Relaxed point defects in S8CH4 (P4/n)

Each is one defect in a periodic cell, named by the atoms that it adds and removes. Nearby atoms may have rearranged, and its site needn't be the most stable one. Unless it was free, the lattice is the bulk crystal's, which may come from another functional.

One H vacancy (C6H23S48, charge +1), loosely relaxed in r2SCAN+rVV10:
77
Lattice="10.663 0 0 0 10.663 0 0 0 12.8881" pbc="T T T"
C 8.043 2.581 0.016
H 1.266 8.432 0.258
H 7.849 1.699 0.629
H 8.201 3.437 0.675
S 4.74 1.514 0.835
S 0.675 3.876 0.832
S 3.893 4.721 0.761
S 1.518 0.69 0.938
S 2.106 5.05 1.72
S 3.338 0.412 1.843
S 4.975 3.318 1.789
S 0.461 2.145 1.906
S 5.71 7.482 2.508
S 7.517 10.283 2.526
S 8.508 5.663 2.565
S 10.328 8.467 2.572
S 6.714 6 3.501
S 9.992 6.685 3.535
S 6.025 9.26 3.483
S 9.295 9.973 3.499
H 8.868 2.452 3.683
H 7.131 2.848 3.69
H 2.51 7.12 3.704
H 2.905 8.859 3.688
C 8.002 2.647 4.319
C 2.714 7.994 4.327
H 7.805 1.776 4.947
H 3.59 7.8 4.949
H 8.202 3.513 4.953
H 1.852 8.195 4.966
S 1.51 0.635 5.137
S 0.66 3.87 5.147
S 4.743 1.482 5.157
S 3.888 4.711 5.163
S 3.301 0.387 6.11
S 0.412 2.068 6.1
S 4.977 3.274 6.13
S 2.093 4.953 6.128
S 8.554 5.666 6.848
S 10.342 8.491 6.79
S 7.519 10.283 6.849
S 5.732 7.458 6.907
S 6.793 5.983 7.848
S 10.046 6.715 7.776
S 9.332 9.976 7.766
S 6.069 9.249 7.856
H 8.928 2.424 7.971
H 7.197 2.836 7.965
H 2.523 7.111 7.977
H 2.935 8.844 7.968
C 8.062 2.636 8.601
C 2.675 7.993 8.601
H 1.75 8.217 9.136
H 7.855 1.777 9.242
H 8.267 3.51 9.222
H 3.484 7.806 9.311
S 1.566 0.615 9.44
S 4.797 1.488 9.407
S 3.901 4.706 9.435
S 0.672 3.831 9.48
S 3.379 0.392 10.388
S 0.471 2.028 10.44
S 5.022 3.279 10.382
S 2.124 4.91 10.443
S 5.795 7.473 11.128
S 7.748 10.161 11.086
S 8.505 5.557 11.154
S 10.416 8.238 11.28
H 1.952 7.577 11.71
H 1.783 9.364 11.697
S 6.712 5.942 12.116
C 1.365 8.421 12.058
S 6.195 9.236 12.086
S 9.951 6.411 12.25
S 9.426 9.888 12.168
H 8.932 2.422 12.289
H 7.185 2.769 12.253

One S vacancy (C6H24S47, charge -2), loosely relaxed in r2SCAN+rVV10:
77
Lattice="10.663 0 0 0 10.663 0 0 0 12.8881" pbc="T T T"
C 8.092 2.78 0.226
H 3.378 7.62 0.417
H 1.687 8.187 0.508
S 5.045 0.947 0.701
S 1.145 3.91 0.722
H 8.411 3.642 0.814
S 1.671 0.56 0.853
H 7.89 1.938 0.891
S 4.359 4.58 1.56
S 3.512 0.167 1.74
S 0.745 2.144 1.76
S 2.437 5.085 1.794
S 8.661 5.761 2.501
S 10.381 8.628 2.497
S 5.734 7.382 2.586
S 7.454 10.279 2.562
S 10.141 6.82 3.436
H 7.172 2.825 3.507
S 6.897 5.974 3.51
S 9.287 10.047 3.478
H 8.919 2.474 3.556
S 6.074 9.172 3.572
H 2.458 7.184 3.733
H 2.887 8.911 3.7
C 8.03 2.661 4.162
C 2.667 8.061 4.348
H 7.84 1.8 4.806
H 8.191 3.544 4.784
S 3.744 4.562 4.764
S 4.674 1.408 5.007
H 3.526 7.859 4.989
H 1.798 8.289 4.969
S 1.427 0.666 5.136
S 0.537 3.907 5.189
S 4.938 3.281 5.811
S 2.088 4.919 6.022
S 3.237 0.433 6.088
S 0.342 2.088 6.132
S 5.693 7.4 6.8
S 10.235 8.575 6.819
S 7.376 10.278 6.775
S 8.553 5.703 6.852
S 6.76 5.98 7.808
S 9.985 6.802 7.819
S 5.93 9.208 7.751
S 9.153 10.031 7.767
H 2.385 7.147 7.926
H 2.796 8.88 7.944
H 8.797 2.446 7.954
H 7.059 2.84 7.969
C 7.933 2.641 8.592
C 2.593 8.006 8.566
H 7.74 1.771 9.223
H 8.137 3.505 9.227
H 3.457 7.793 9.198
H 1.728 8.205 9.203
S 1.381 0.658 9.412
S 4.628 1.404 9.435
S 0.648 3.91 9.385
S 3.921 4.613 9.382
S 2.132 4.98 10.302
S 3.166 0.329 10.37
S 0.343 2.137 10.379
S 4.908 3.175 10.447
S 5.59 7.441 10.991
S 8.443 5.703 11.062
S 10.039 8.64 11.12
S 7.175 10.408 11.211
S 6.587 5.983 11.959
S 9.874 6.802 12.026
H 2.196 7.077 12.101
H 2.752 8.775 12.096
S 8.995 10.094 12.123
S 5.678 9.478 12.225
H 8.89 2.516 12.418
H 7.181 3.025 12.565
C 2.504 7.918 12.724

One S vacancy (C6H24S47, charge -1, atomic moments summing to 0.6 μB), relaxed in r2SCAN+rVV10:
77
Lattice="10.663 0 0 0 10.663 0 0 0 12.8881" pbc="T T T"
C 7.861 2.799 0.104
C 2.592 7.863 0.119
S 1.454 0.61 0.741
H 8.219 3.658 0.674
H 3.448 7.58 0.732
S 4.754 1.309 0.791
H 7.679 1.964 0.782
H 1.753 8.134 0.762
S 0.98 3.924 0.873
S 4.323 4.268 1.002
S 0.34 2.11 1.58
S 3.264 0.496 1.804
S 2.661 4.425 2.049
S 5.762 7.314 2.444
S 7.345 10.258 2.449
S 8.706 5.732 2.498
S 10.295 8.674 2.493
S 6.899 5.943 3.446
S 5.942 9.125 3.409
S 9.146 10.078 3.436
S 10.096 6.877 3.469
H 8.851 2.488 3.579
H 7.102 2.834 3.553
H 2.524 7.091 3.603
H 2.899 8.833 3.58
C 7.97 2.673 4.196
C 2.699 7.973 4.222
H 7.791 1.811 4.844
H 8.139 3.555 4.818
H 1.82 8.174 4.839
H 3.557 7.798 4.875
S 1.438 0.713 4.98
S 4.688 1.469 5.014
S 0.716 3.969 5.057
S 3.999 4.716 5.169
S 3.218 0.386 5.947
S 0.402 2.164 5.986
S 4.991 3.188 6.097
S 2.175 4.979 6.083
S 8.579 5.727 6.813
S 5.701 7.427 6.81
S 10.26 8.613 6.754
S 7.386 10.3 6.753
S 9.188 10.068 7.713
S 6.794 6.001 7.792
S 10.028 6.83 7.75
S 5.959 9.231 7.758
H 2.417 7.173 7.934
H 8.854 2.464 7.961
H 7.119 2.872 7.985
H 2.832 8.906 7.952
C 7.992 2.656 8.604
C 2.631 8.032 8.573
H 7.791 1.778 9.22
H 3.5 7.814 9.196
H 1.771 8.231 9.217
H 8.202 3.509 9.252
S 4.643 1.404 9.444
S 0.667 3.927 9.424
S 3.917 4.645 9.394
S 1.395 0.677 9.463
S 3.177 0.379 10.435
S 0.368 2.164 10.434
S 4.944 3.193 10.406
S 2.142 4.991 10.363
S 8.521 5.78 11.058
S 5.64 7.475 11.118
S 10.194 8.663 11.128
S 7.316 10.357 11.203
S 6.728 6.013 12.041
S 9.968 6.839 12.045
S 5.856 9.268 12.137
S 9.125 10.089 12.141
H 8.619 2.519 12.259
H 2.316 7.018 12.374
H 2.851 8.721 12.383
H 6.93 3.055 12.485

One interstitial C atom (C7H24S48, charge +2), loosely relaxed in r2SCAN+rVV10:
79
Lattice="10.663 0 0 0 10.663 0 0 0 12.8881" pbc="T T T"
C 7.899 2.636 0.199
S 3.764 5.136 0.52
H 1.773 8.401 0.518
H 3.519 8.05 0.614
H 8.118 3.525 0.795
S 0.593 3.919 0.817
H 7.602 1.817 0.859
C 4.269 3.508 1.011
S 1.316 0.674 1.142
S 3.37 0.73 1.305
S 1.93 5.256 1.521
S 0.584 2.298 2.135
S 5.189 3.26 2.322
S 7.465 10.137 2.443
S 10.364 8.475 2.514
S 5.835 7.234 2.701
S 8.715 5.562 2.79
S 9.267 9.947 3.405
S 6.032 9.126 3.472
S 10.185 6.741 3.583
H 2.601 7.185 3.64
H 2.94 8.936 3.647
H 7.277 2.548 3.677
S 6.961 5.919 3.779
H 9.014 2.266 3.868
C 2.769 8.057 4.275
C 8.078 2.424 4.404
H 3.641 7.882 4.909
H 1.895 8.224 4.909
H 7.866 1.559 5.037
H 8.155 3.315 5.029
S 3.857 4.596 4.962
S 4.63 1.315 5.146
S 0.588 3.868 5.218
S 1.391 0.61 5.279
S 4.945 3.178 5.958
S 2.117 4.982 5.977
S 3.201 0.319 6.198
S 0.389 2.107 6.24
S 8.628 5.609 6.867
S 5.725 7.307 6.858
S 10.299 8.524 6.854
S 7.403 10.208 6.874
S 6.816 5.854 7.789
S 10.062 6.722 7.8
S 5.967 9.105 7.809
S 9.209 9.96 7.806
H 7.172 2.803 7.921
H 2.873 8.766 7.911
H 8.903 2.393 7.987
H 2.444 7.042 7.998
C 8.016 2.605 8.587
C 2.668 7.934 8.587
S 4.716 1.484 9.205
H 7.788 1.746 9.222
H 8.198 3.479 9.217
H 3.543 7.748 9.215
H 1.813 8.177 9.222
S 1.457 0.627 9.341
S 3.825 4.722 9.277
S 0.609 3.849 9.461
S 5.009 3.295 10.125
S 3.31 0.357 10.181
S 2.09 4.94 10.348
S 0.409 2.028 10.392
S 10.273 8.534 11.048
S 8.59 5.63 11.146
S 5.748 7.396 11.117
S 7.42 10.296 11.116
S 10.048 6.752 12.039
S 9.239 9.997 12.02
S 6.806 5.943 12.098
H 2.552 7.448 12.116
S 5.996 9.193 12.071
H 2.906 9.181 12.269
H 7.087 2.852 12.388
H 8.79 2.348 12.52
C 2.687 8.268 12.825
S 3.579 2.295 12.883

One interstitial C atom (C7H24S48, charge -2), loosely relaxed in r2SCAN+rVV10:
79
Lattice="10.663 0 0 0 10.663 0 0 0 12.8881" pbc="T T T"
H 3.429 7.948 0.314
S 1.748 0.748 0.445
S 5.116 0.711 0.374
S 4.229 5.311 0.445
H 8.021 1.935 0.604
H 8.405 3.672 0.556
H 1.696 8.099 0.666
S 0.645 3.967 1.309
C 4.846 4.215 1.363
S 3.5 0.185 1.454
S 0.585 1.909 1.675
S 5.451 3.106 2.238
S 8.444 5.919 2.5
S 5.607 7.686 2.536
S 10.169 8.786 2.497
S 1.854 4.885 2.622
S 7.35 10.531 2.557
S 9.906 6.989 3.441
S 6.679 6.236 3.495
H 2.322 7.36 3.532
S 5.899 9.458 3.525
S 9.149 10.232 3.519
H 8.861 2.626 3.628
H 2.744 9.089 3.663
H 7.232 3.081 4.195
C 2.541 8.175 4.224
C 8.224 2.757 4.505
S 1.003 3.795 4.631
H 3.409 7.914 4.831
H 1.684 8.336 4.881
H 8.149 1.815 5.052
H 8.67 3.505 5.156
S 4.648 1.349 5.273
S 4.117 4.657 5.262
S 1.334 0.606 5.413
S 2.163 4.964 5.817
S 3.197 0.269 6.245
S 0.449 2.164 6.311
S 4.967 3.105 6.3
S 8.537 5.72 6.692
S 5.658 7.418 6.822
S 10.244 8.604 6.772
S 7.37 10.288 6.856
S 10.012 6.76 7.649
S 6.775 5.951 7.714
S 5.938 9.186 7.819
S 9.163 9.996 7.805
H 2.731 8.586 7.908
H 8.858 2.427 8.001
H 2.345 6.849 7.992
H 7.131 2.862 8.053
C 2.539 7.748 8.581
C 8.017 2.659 8.656
H 3.406 7.584 9.224
H 1.669 7.973 9.202
S 1.417 0.555 9.266
H 7.821 1.813 9.318
H 8.254 3.534 9.264
S 4.66 1.274 9.38
S 0.693 3.805 9.434
S 3.921 4.497 9.517
S 3.181 0.149 10.23
S 0.372 1.977 10.308
S 4.921 2.992 10.475
S 2.142 4.766 10.506
S 5.777 7.3 10.783
S 8.7 5.707 10.867
S 10.147 8.682 11.09
S 7.218 10.289 11.073
S 6.835 5.857 11.72
S 10.007 6.828 11.966
S 5.71 9.248 11.966
H 2.363 8.811 12.07
S 8.993 10.05 12.095
H 9.028 2.592 12.178
H 7.283 2.967 12.246
H 2.237 7.041 12.224
C 8.183 2.793 12.838
C 2.433 7.97 12.759

One interstitial C atom (C7H24S48, charge +1, atomic moments summing to 0.7 μB), loosely relaxed in r2SCAN+rVV10:
79
Lattice="10.663 0 0 0 10.663 0 0 0 12.8881" pbc="T T T"
S 3.616 2.276 0.001
C 7.911 2.628 0.187
S 3.805 5.09 0.533
H 1.77 8.386 0.521
H 3.518 8.042 0.61
H 8.128 3.518 0.783
S 0.609 3.928 0.816
H 7.622 1.81 0.851
C 4.288 3.468 1.042
S 1.303 0.655 1.115
S 3.356 0.711 1.323
S 1.971 5.224 1.55
S 0.575 2.28 2.092
S 5.226 3.22 2.345
S 10.346 8.477 2.513
S 7.466 10.145 2.451
S 8.684 5.58 2.741
S 5.813 7.263 2.662
S 9.26 9.948 3.428
S 6.019 9.139 3.474
S 10.163 6.731 3.566
H 2.588 7.188 3.638
H 2.928 8.94 3.642
H 7.286 2.562 3.692
S 6.933 5.938 3.741
H 9.024 2.274 3.879
C 2.754 8.063 4.271
C 8.089 2.435 4.418
H 3.625 7.889 4.907
H 1.878 8.231 4.9
H 7.874 1.569 5.046
H 8.17 3.325 5.043
S 3.859 4.61 5.001
S 4.639 1.352 5.14
S 1.394 0.629 5.227
S 0.603 3.881 5.206
S 4.949 3.194 6.005
S 2.118 4.977 6.025
S 3.197 0.339 6.164
S 0.384 2.109 6.213
S 5.719 7.331 6.84
S 10.293 8.515 6.849
S 7.415 10.213 6.849
S 8.608 5.622 6.858
S 6.801 5.882 7.795
S 10.044 6.721 7.813
S 5.97 9.126 7.8
S 9.211 9.96 7.804
H 7.184 2.799 7.915
H 2.872 8.783 7.917
H 8.913 2.386 7.988
H 2.445 7.058 8
C 8.024 2.601 8.585
C 2.669 7.949 8.591
S 4.704 1.477 9.201
H 7.793 1.742 9.219
H 8.206 3.476 9.212
H 3.544 7.762 9.217
H 1.814 8.189 9.226
S 3.837 4.712 9.265
S 1.457 0.626 9.367
S 0.619 3.855 9.457
S 5.013 3.286 10.132
S 3.309 0.363 10.214
S 0.425 2.046 10.413
S 2.109 4.931 10.353
S 8.569 5.634 11.14
S 5.732 7.405 11.112
S 10.267 8.516 11.062
S 7.43 10.277 11.108
S 9.234 9.981 12.042
S 6.79 5.958 12.102
S 10.019 6.742 12.067
H 2.543 7.414 12.129
S 5.987 9.199 12.073
H 2.895 9.15 12.254
H 7.095 2.84 12.381
H 8.799 2.344 12.504
C 2.681 8.245 12.824

One interstitial C atom (C7H24S48, charge -1, atomic moments summing to 0.6 μB), loosely relaxed in r2SCAN+rVV10:
79
Lattice="10.663 0 0 0 10.663 0 0 0 12.8881" pbc="T T T"
H 3.532 8.007 0.349
S 4.835 0.616 0.439
S 4.254 5.318 0.533
H 7.945 1.783 0.619
H 8.304 3.525 0.58
H 1.778 8.143 0.564
S 1.475 0.609 0.797
S 0.654 3.959 0.838
C 4.845 4.163 1.375
S 3.313 0.166 1.64
S 0.481 2.113 1.803
S 1.573 5.277 1.964
S 5.367 2.947 2.17
S 7.34 10.449 2.495
S 8.516 5.887 2.607
S 5.644 7.608 2.567
S 10.219 8.729 2.588
S 6.7 6.139 3.52
S 9.149 10.235 3.468
S 9.871 7.012 3.647
S 5.954 9.379 3.561
H 8.869 2.585 3.659
H 2.372 7.269 3.668
H 2.816 8.988 3.773
H 7.218 3.133 4.025
C 2.601 8.088 4.352
C 8.147 2.767 4.459
H 7.959 1.84 5.005
S 3.915 4.649 5.027
H 3.47 7.825 4.958
H 1.745 8.266 5.005
H 8.542 3.515 5.147
S 0.69 3.892 5.085
S 1.475 0.663 5.182
S 4.717 1.414 5.201
S 2.145 4.991 6.004
S 0.427 2.141 6.128
S 4.968 3.249 6.089
S 3.247 0.388 6.179
S 8.61 5.761 6.725
S 5.711 7.419 6.787
S 10.268 8.662 6.823
S 7.374 10.309 6.872
S 6.816 5.954 7.695
S 10.037 6.834 7.729
S 5.948 9.181 7.812
S 9.163 10.05 7.84
H 8.785 2.473 7.908
H 2.825 8.718 7.948
H 7.055 2.892 7.995
H 2.443 6.979 8.016
C 7.953 2.69 8.581
C 2.635 7.873 8.612
H 7.776 1.835 9.236
H 8.197 3.562 9.192
H 1.767 8.087 9.239
S 1.388 0.594 9.313
S 0.714 3.853 9.337
H 3.503 7.705 9.253
S 4.642 1.285 9.453
S 3.959 4.519 9.464
S 0.339 2.067 10.276
S 3.123 0.253 10.353
S 2.158 4.852 10.384
S 4.923 3.035 10.483
S 5.865 7.18 10.799
S 8.801 5.624 10.937
S 10.241 8.626 11.111
S 7.286 10.188 11.095
S 6.952 5.771 11.809
S 5.846 8.952 11.886
S 10.106 6.779 12.006
H 2.564 8.893 12.041
H 2.425 7.118 12.15
S 9.051 9.953 12.117
H 8.944 2.46 12.194
H 7.193 2.806 12.267
C 2.575 8.038 12.716
C 8.096 2.645 12.856

One interstitial H atom (C6H25S48, charge +1), loosely relaxed in r2SCAN+rVV10:
79
Lattice="10.663 0 0 0 10.663 0 0 0 12.8881" pbc="T T T"
C 7.949 2.662 0.024
C 2.666 8.012 0.033
H 8.149 3.536 0.648
H 7.776 1.79 0.658
S 0.614 3.875 0.747
H 3.54 7.836 0.665
H 1.792 8.193 0.662
S 1.435 0.654 0.754
S 4.692 1.33 0.929
S 3.792 4.848 0.913
S 0.331 2.084 1.695
S 5.031 3.306 1.673
S 3.161 0.439 1.868
S 2.012 4.903 1.854
S 8.567 5.697 2.487
S 5.718 7.433 2.519
S 10.291 8.543 2.49
S 7.45 10.27 2.523
H 4.443 3.172 2.923
S 6.781 5.963 3.469
S 10.021 6.753 3.464
S 6.003 9.208 3.507
S 9.246 9.996 3.477
H 7.148 2.848 3.647
H 8.885 2.467 3.662
H 2.477 7.128 3.654
H 2.862 8.865 3.658
C 8.012 2.659 4.289
C 2.668 7.995 4.289
H 7.814 1.79 4.92
H 8.195 3.532 4.919
H 3.536 7.803 4.922
H 1.796 8.185 4.918
S 1.452 0.646 5.108
S 4.711 1.454 5.082
S 0.648 3.869 5.096
S 3.907 4.678 5.068
S 3.257 0.362 6.036
S 2.1 4.971 6.016
S 0.4 2.094 6.097
S 4.983 3.243 6.056
S 8.563 5.7 6.798
S 5.712 7.433 6.795
S 10.292 8.552 6.802
S 7.442 10.285 6.803
S 6.773 5.977 7.764
S 10.019 6.761 7.768
S 5.982 9.222 7.765
S 9.229 10.005 7.773
H 8.866 2.475 7.96
H 7.126 2.855 7.964
H 2.478 7.129 7.96
H 2.856 8.869 7.959
C 7.997 2.665 8.595
C 2.668 7.999 8.591
H 7.809 1.794 9.226
H 8.188 3.536 9.225
H 3.539 7.811 9.222
H 1.797 8.188 9.223
S 1.45 0.648 9.42
S 4.696 1.447 9.435
S 0.651 3.898 9.415
S 3.897 4.695 9.435
S 3.239 0.375 10.389
S 0.378 2.104 10.379
S 4.956 3.238 10.407
S 2.1 4.968 10.385
S 8.548 5.698 11.116
S 5.692 7.441 11.124
S 10.285 8.55 11.099
S 7.436 10.291 11.106
S 6.765 5.993 12.091
S 10.002 6.768 12.078
S 5.989 9.229 12.088
S 9.224 10.004 12.071
H 8.807 2.471 12.265
H 7.078 2.849 12.278
H 2.483 7.144 12.283
H 2.85 8.877 12.281

One interstitial H atom (C6H25S48, charge -1), loosely relaxed in r2SCAN+rVV10:
79
Lattice="10.663 0 0 0 10.663 0 0 0 12.8881" pbc="T T T"
C 8.025 2.593 -0.001
H 7.83 1.693 0.585
S 0.88 3.81 0.604
H 3.478 7.835 0.631
H 1.743 8.217 0.577
H 8.213 3.423 0.681
S 1.554 0.596 0.837
S 4.04 4.678 0.756
S 4.786 1.445 0.872
H 9.645 5.142 1.338
S 2.212 4.976 1.633
S 0.493 2.116 1.695
S 3.335 0.368 1.832
S 5.051 3.267 1.825
S 8.733 5.58 2.249
S 10.33 8.494 2.527
S 7.377 10.067 2.539
S 5.452 7.25 2.649
S 10.107 6.613 3.343
S 5.81 9.107 3.483
S 9.161 9.835 3.535
H 8.898 2.376 3.572
H 7.19 2.885 3.55
S 6.092 5.754 3.828
H 2.735 8.88 3.814
H 2.318 7.151 3.854
C 8.04 2.646 4.191
C 2.52 8.032 4.466
H 7.789 1.811 4.847
H 8.285 3.527 4.787
S 4.654 1.66 5.033
S 1.42 0.688 5.079
H 3.381 7.838 5.107
H 1.648 8.255 5.083
S 0.498 3.907 5.237
S 3.793 4.926 5.182
S 3.251 0.519 6.001
S 4.9 3.431 6.038
S 0.273 2.045 6.087
S 1.924 4.929 6.259
S 5.728 7.567 6.649
S 8.503 5.763 6.79
S 7.441 10.398 6.798
S 10.262 8.589 6.901
S 6.68 6.086 7.68
S 5.942 9.325 7.69
S 9.912 6.8 7.844
S 9.186 10.068 7.822
H 8.859 2.51 7.941
H 7.127 2.913 7.931
H 2.489 7.165 7.891
H 2.906 8.894 7.887
C 2.718 8.026 8.522
C 7.99 2.716 8.569
H 3.604 7.817 9.125
H 7.786 1.851 9.204
H 8.189 3.587 9.195
H 1.872 8.231 9.181
S 1.493 0.646 9.374
S 4.72 1.472 9.373
S 0.657 3.869 9.374
S 3.897 4.695 9.361
S 3.281 0.394 10.35
S 2.104 4.967 10.321
S 0.412 2.082 10.353
S 4.962 3.259 10.354
S 10.27 8.584 10.993
S 8.545 5.711 11.061
S 5.699 7.434 11.127
S 7.408 10.284 11.102
S 10.047 6.787 11.948
S 9.225 10.01 12.021
S 6.796 6.002 12.093
S 5.98 9.216 12.103
H 8.895 2.436 12.247
H 2.459 7.167 12.217
H 2.841 8.906 12.24
H 7.155 2.819 12.266
C 2.632 8.032 12.859

One interstitial H atom (C6H25S48, charge -3), loosely relaxed in r2SCAN+rVV10:
79
Lattice="10.663 0 0 0 10.663 0 0 0 12.8881" pbc="T T T"
C 7.851 2.82 0.219
H 3.486 7.69 0.507
H 1.763 8.153 0.52
S 1.324 0.723 0.692
S 4.558 1.524 0.807
H 8.085 3.701 0.82
S 0.512 3.943 0.784
H 6.519 10.201 0.821
H 7.639 1.971 0.871
S 3.76 4.75 0.922
S 3.112 0.366 1.663
S 0.243 2.118 1.723
S 1.925 5.028 1.801
S 4.746 3.245 1.903
S 8.567 6.132 2.539
S 5.589 7.634 2.462
S 10.555 8.889 2.643
S 7.153 10.594 2.683
S 5.604 9.507 3.327
H 8.836 2.743 3.477
S 10.142 7.035 3.502
H 7.125 3.208 3.572
S 6.784 6.344 3.553
H 2.559 7.029 3.85
S 9.945 10.425 3.784
H 2.964 8.76 3.902
C 8.013 2.968 4.158
C 2.801 7.867 4.505
H 7.81 2.091 4.773
H 8.277 3.819 4.785
S 1.397 0.347 4.994
S 0.707 3.668 5.025
H 3.708 7.645 5.069
S 3.964 4.648 5.179
H 1.977 8.038 5.198
S 4.892 1.408 5.334
S 0.402 1.839 5.932
S 2.103 4.766 6.064
S 5.125 3.284 6.183
S 3.447 0.415 6.305
S 7.658 10.257 6.582
S 10.43 8.447 6.688
S 8.541 5.676 6.843
S 5.812 7.522 6.986
S 9.417 9.955 7.616
S 10.12 6.666 7.667
S 6.18 9.403 7.701
H 2.401 7.065 7.798
H 8.884 2.352 7.908
H 7.152 2.742 7.928
H 2.866 8.777 7.901
S 6.909 6.209 8.102
C 2.613 7.889 8.483
C 8.022 2.535 8.551
H 3.448 7.616 9.128
H 1.731 8.086 9.095
H 7.833 1.655 9.168
H 8.217 3.396 9.193
S 3.84 4.507 9.337
S 1.474 0.514 9.393
S 0.597 3.731 9.361
S 4.718 1.29 9.47
S 0.35 1.947 10.342
S 2.064 4.808 10.309
S 3.247 0.238 10.414
S 4.93 3.141 10.384
S 5.559 7.198 10.458
S 10.144 8.415 10.926
S 8.405 5.531 11.065
S 7.413 10.426 11.31
S 6.47 5.933 11.702
S 9.837 6.694 12.009
S 9.297 9.973 11.985
H 2.383 7.055 12.146
H 2.859 8.765 12.134
H 8.698 2.582 12.461
H 6.983 3.036 12.482
S 6.112 9.479 12.556
C 2.619 7.916 12.773

One interstitial H atom (C6H25S48, charge -2, atomic moments summing to 0.6 μB), loosely relaxed in r2SCAN+rVV10:
79
Lattice="10.663 0 0 0 10.663 0 0 0 12.8881" pbc="T T T"
C 7.861 2.79 0.203
H 3.494 7.718 0.516
H 1.771 8.192 0.531
H 6.452 10.255 0.668
S 1.413 0.681 0.768
H 8.094 3.67 0.807
S 0.556 3.892 0.778
S 4.617 1.586 0.87
H 7.653 1.941 0.856
S 3.775 4.8 0.894
S 3.191 0.426 1.769
S 0.302 2.089 1.753
S 1.936 5.031 1.776
S 4.796 3.344 1.904
S 8.515 6.013 2.434
S 5.596 7.658 2.514
S 10.501 8.721 2.591
S 7.264 10.568 2.783
S 6.732 6.224 3.437
S 10.078 6.885 3.447
H 8.846 2.734 3.531
S 5.799 9.445 3.549
H 7.132 3.191 3.621
S 9.744 10.22 3.672
H 2.545 7.055 3.806
H 2.935 8.787 3.853
C 8.024 2.97 4.211
C 2.771 7.898 4.462
H 8.285 3.839 4.816
H 7.83 2.11 4.853
H 3.672 7.682 5.038
S 1.564 0.545 5.14
S 0.706 3.78 5.08
H 1.935 8.066 5.141
S 4.795 1.491 5.199
S 3.925 4.715 5.198
S 0.417 1.989 6.041
S 2.089 4.882 6.115
S 3.359 0.415 6.186
S 5.039 3.293 6.155
S 7.59 10.247 6.61
S 10.373 8.457 6.683
S 8.542 5.662 6.847
S 5.784 7.461 6.919
S 9.346 9.949 7.638
S 10.095 6.686 7.683
S 6.101 9.34 7.678
H 2.403 7.085 7.795
H 8.876 2.358 7.902
H 7.142 2.751 7.917
H 2.861 8.798 7.908
S 6.871 6.137 8.03
C 8.01 2.536 8.542
C 2.615 7.904 8.485
H 7.815 1.648 9.148
H 3.454 7.63 9.125
H 1.735 8.096 9.101
H 8.204 3.387 9.196
S 3.858 4.499 9.341
S 1.47 0.514 9.419
S 0.613 3.745 9.396
S 4.72 1.267 9.471
S 2.09 4.819 10.325
S 3.247 0.222 10.422
S 0.36 1.959 10.369
S 4.951 3.127 10.367
S 5.54 7.197 10.52
S 10.212 8.392 10.931
S 8.412 5.525 11.042
S 7.473 10.398 11.271
S 6.485 5.914 11.721
S 9.859 6.666 11.991
S 9.357 9.958 11.951
H 2.871 8.795 12.141
H 2.384 7.089 12.159
H 8.708 2.554 12.444
H 6.992 3.007 12.469
S 6.152 9.444 12.5
C 2.626 7.95 12.785

One interstitial S atom (C6H24S49, charge +2), loosely relaxed in r2SCAN+rVV10:
79
Lattice="10.663 0 0 0 10.663 0 0 0 12.8881" pbc="T T T"
C 2.858 8.071 0.019
H 7.963 1.804 0.481
H 8.241 3.556 0.457
H 3.747 7.9 0.631
S 4.157 1.372 0.653
S 3.887 4.706 0.676
H 1.996 8.218 0.674
S 5.687 0.181 0.775
S 0.618 4.015 0.752
S 0.98 0.74 1.076
S 4.877 3.256 1.589
S 2.096 5.066 1.685
S 0.111 2.417 1.91
S 2.739 0.49 1.981
S 8.599 5.619 2.372
S 5.757 7.343 2.621
S 10.306 8.488 2.583
S 7.451 10.19 2.988
S 6.819 5.766 3.378
S 10.052 6.617 3.406
H 2.464 7.118 3.722
H 2.898 8.847 3.725
S 9.332 9.852 3.731
H 8.825 2.438 3.778
H 7.086 2.82 3.753
S 6.07 8.953 3.839
C 7.959 2.678 4.395
C 2.653 7.989 4.354
H 1.763 8.209 4.947
H 8.152 3.593 4.96
H 3.486 7.778 5.028
S 4.669 1.429 5.118
H 7.767 1.861 5.092
S 3.914 4.675 5.118
S 1.406 0.672 5.196
S 0.661 3.944 5.168
S 3.216 0.384 6.11
S 0.368 2.164 6.136
S 4.965 3.217 6.083
S 2.142 4.983 6.111
S 10.297 8.592 6.839
S 7.396 10.291 6.796
S 8.601 5.72 6.887
S 5.692 7.372 6.866
S 5.947 9.205 7.749
S 9.214 10.083 7.716
S 6.796 5.964 7.833
S 10.028 6.826 7.835
H 2.878 8.824 7.91
H 8.844 2.519 7.953
H 7.109 2.918 7.957
H 2.486 7.086 7.951
C 7.979 2.721 8.587
C 2.667 7.973 8.562
H 7.781 1.86 9.228
H 8.183 3.591 9.215
H 3.52 7.797 9.222
H 1.785 8.188 9.167
S 1.425 0.704 9.268
S 4.691 1.411 9.385
S 0.664 3.957 9.413
S 3.921 4.647 9.474
S 3.184 0.323 10.244
S 0.387 2.127 10.302
S 4.943 3.155 10.431
S 2.131 4.957 10.423
S 7.598 10.125 10.645
S 5.819 7.21 10.928
S 10.488 8.594 11.141
S 8.786 5.728 11.174
S 6.022 9.184 11.524
S 9.238 10.047 11.85
S 6.922 5.929 12.025
H 8.953 2.534 12.071
H 7.192 2.806 12.107
S 10.136 6.875 12.188
H 2.68 7.207 12.262
H 3.001 8.957 12.285
C 8.085 2.673 12.721
